Relaxed surfaces of MgOsO4 (Cmmm)

Miller indices refer to the conventional cell with roughly a = 6.5 Å, b = 6.6 Å, c = 3.2 Å. A slab's termination, or an adsorbate's site, needn't be the most stable one. Unless it was free, the lattice is the bulk crystal's, which may come from another functional.

A (010) slab (5 Mg, 20 O and 5 Os atoms), relaxed in r2SCAN+rVV10:
30
Lattice="3.1282 0 0 0 6.3565 0 0 0 29.7618" pbc="T T F"
O 0 0 7.137
Os 1.564 0 8.294
O 1.564 1.837 8.292
O 1.564 4.519 8.292
Mg 0 3.178 8.519
O 0 0 9.543
O 0 3.178 10.463
Mg 0 0 11.602
O 1.564 1.385 11.639
O 1.564 4.971 11.639
Os 1.564 3.178 11.679
O 0 3.178 12.89
O 0 0 13.648
Os 1.564 0 14.881
O 1.564 1.79 14.881
Mg 0 3.178 14.881
O 1.564 4.566 14.881
O 0 0 16.113
O 0 3.178 16.872
O 1.564 1.385 18.123
Os 1.564 3.178 18.083
O 1.564 4.971 18.123
Mg 0 0 18.16
O 0 3.178 19.299
O 0 0 20.219
Mg 0 3.178 21.243
Os 1.564 0 21.468
O 1.564 1.837 21.47
O 1.564 4.519 21.47
O 0 0 22.625

A (110) slab (6 Mg, 24 O and 6 Os atoms), relaxed in r2SCAN+rVV10:
36
Lattice="3.1282 0 0 0 9.0669 0 0 0 27.9783" pbc="T T F"
O 1.564 3.868 8.216
O 1.564 8.033 8.252
O 0 1.797 8.4
O 0 5.919 8.492
Mg 0 9.045 8.891
Os 1.564 2.611 9.318
Os 1.564 6.592 9.41
O 1.564 0.863 10.323
O 0 7.576 10.264
O 0 3.121 10.429
O 1.564 5.475 10.788
Mg 0 0.118 11.644
Mg 0 4.585 11.806
O 1.564 8.168 12.696
O 1.564 3.671 12.761
O 0 1.534 13.09
O 0 6.043 13.147
Os 1.564 2.382 13.989
Os 1.564 6.916 13.989
O 0 7.788 14.832
O 0 3.231 14.889
O 1.564 1.094 15.217
O 1.564 5.663 15.282
Mg 0 0.179 16.172
Mg 0 4.647 16.335
O 1.564 8.356 17.19
O 0 1.644 17.549
O 1.564 3.902 17.655
O 0 6.255 17.714
Os 1.564 7.24 18.568
Os 1.564 2.153 18.66
Mg 0 4.786 19.088
O 0 7.913 19.487
O 0 2.968 19.578
O 1.564 5.798 19.727
O 1.564 0.897 19.762

A (010) slab (7 Mg, 28 O and 7 Os atoms), relaxed in r2SCAN+rVV10 with the first 8 atoms held:
42
Lattice="3.1282 0 0 0 6.3565 0 0 0 36.2273" pbc="T T F"
O 0 0 16.106
O 0 3.178 16.888
Mg 0 0 18.114
O 1.564 1.386 18.114
Os 1.564 3.178 18.114
O 1.564 4.971 18.114
O 0 3.178 19.339
O 0 0 20.121
O 0 0 7.141
Os 1.564 0 8.297
O 1.564 1.837 8.298
O 1.564 4.52 8.298
Mg 0 3.178 8.529
O 0 0 9.546
O 0 3.178 10.473
Mg 0 0 11.6
O 1.564 1.386 11.645
O 1.564 4.971 11.645
Os 1.564 3.178 11.691
O 0 3.178 12.902
O 0 0 13.643
Os 1.564 0 14.874
O 1.564 1.789 14.882
Mg 0 3.178 14.901
O 1.564 4.567 14.882
O 1.564 1.789 21.346
Mg 0 3.178 21.327
O 1.564 4.567 21.346
Os 1.564 0 21.354
O 0 0 22.584
O 0 3.178 23.325
Os 1.564 3.178 24.536
Mg 0 0 24.627
O 1.564 1.386 24.582
O 1.564 4.971 24.582
O 0 3.178 25.754
O 0 0 26.681
Mg 0 3.178 27.699
Os 1.564 0 27.93
O 1.564 1.837 27.929
O 1.564 4.52 27.929
O 0 0 29.087
